Relaxed crystal structures

BaMg(CO3)2 (R-3m), relaxed in r2SCAN+rVV10:
{"group": "R-3m", "cell": {"a": 5.023, "c": 16.375}, "sites": [["Ba", "3a", 0, 0, 0], ["Mg", "3b", 0, 0, 0.5], ["C", "6c", 0, 0, 0.2408], ["O", "18h", 0.1473, 0.8527, 0.243]]}

BaMg(CO3)2 (R-3), relaxed in r2SCAN+rVV10:
{"group": "R-3", "cell": {"a": 5.022, "c": 16.423}, "sites": [["Ba", "3a", 0, 0, 0], ["Mg", "3b", 0, 0, 0.5], ["C", "6c", 0, 0, 0.2403], ["O", "18f", 0.1684, -0.1254, 0.2424]]}

BaCa(CO3)2 (R3m), relaxed in r2SCAN+rVV10:
{"group": "R3m", "cell": {"a": 5.113, "c": 17.271}, "sites": [["Ba", "3a", 0, 0, 0], ["Ca", "3a", 0, 0, 0.4935], ["C", "3a", 0, 0, 0.2118], ["C", "3a", 0, 0, 0.7305], ["O", "9b", 0.855, 0.145, 0.2104], ["O", "9b", 0.8548, 0.1452, 0.7281]]}

BaPb(CO3)2 (R3m), relaxed in r2SCAN+rVV10:
{"group": "R3m", "cell": {"a": 5.27, "c": 16.96}, "sites": [["Ba", "3a", 0, 0, 0], ["Pb", "3a", 0, 0, 0.4982], ["C", "3a", 0, 0, 0.2134], ["C", "3a", 0, 0, 0.7239], ["O", "9b", 0.859, 0.141, 0.2118], ["O", "9b", 0.8587, 0.1413, 0.7213]]}

BaPb(CO3)2 (Pm), relaxed in r2SCAN+rVV10:
{"group": "Pm", "cell": {"a": 6.336, "b": 5.266, "c": 4.207, "beta": 104.26}, "sites": [["Ba", "1a", 0, 0, 0], ["Pb", "1b", 0.4973, 0.5, 0.0392], ["C", "1a", 0.4339, 0, 0.5678], ["C", "1b", 0.9341, 0.5, 0.5694], ["O", "1a", 0.5557, 0, 0.8608], ["O", "2c", 0.3646, 0.2126, 0.426], ["O", "1b", 0.0776, 0.5, 0.8477], ["O", "2c", 0.8571, 0.2889, 0.4365]]}

BaSr(CO3)2 (R3m), relaxed in r2SCAN+rVV10:
{"group": "R3m", "cell": {"a": 5.225, "c": 17.248}, "sites": [["Ba", "3a", 0, 0, 0], ["Sr", "3a", 0, 0, 0.4972], ["C", "3a", 0, 0, 0.2133], ["C", "3a", 0, 0, 0.7239], ["O", "9b", 0.8578, 0.1422, 0.2118], ["O", "9b", 0.8577, 0.1423, 0.7219]]}

KBa(CO3)F (P-6m2), relaxed in r2SCAN+rVV10:
{"group": "P-6m2", "cell": {"a": 5.465, "c": 4.971}, "sites": [["K", "1a", 0, 0, 0], ["Ba", "1d", "1/3", "2/3", 0.5], ["F", "1c", "1/3", "2/3", 0], ["C", "1f", "2/3", "1/3", 0.5], ["O", "3k", 0.8033, 0.1967, 0.5]]}

CsBa(CO3)F (P-6m2), relaxed in r2SCAN+rVV10:
{"group": "P-6m2", "cell": {"a": 5.54, "c": 5.111}, "sites": [["Cs", "1a", 0, 0, 0], ["Ba", "1d", "1/3", "2/3", 0.5], ["F", "1c", "1/3", "2/3", 0], ["C", "1f", "2/3", "1/3", 0.5], ["O", "3k", 0.8013, 0.1987, 0.5]]}
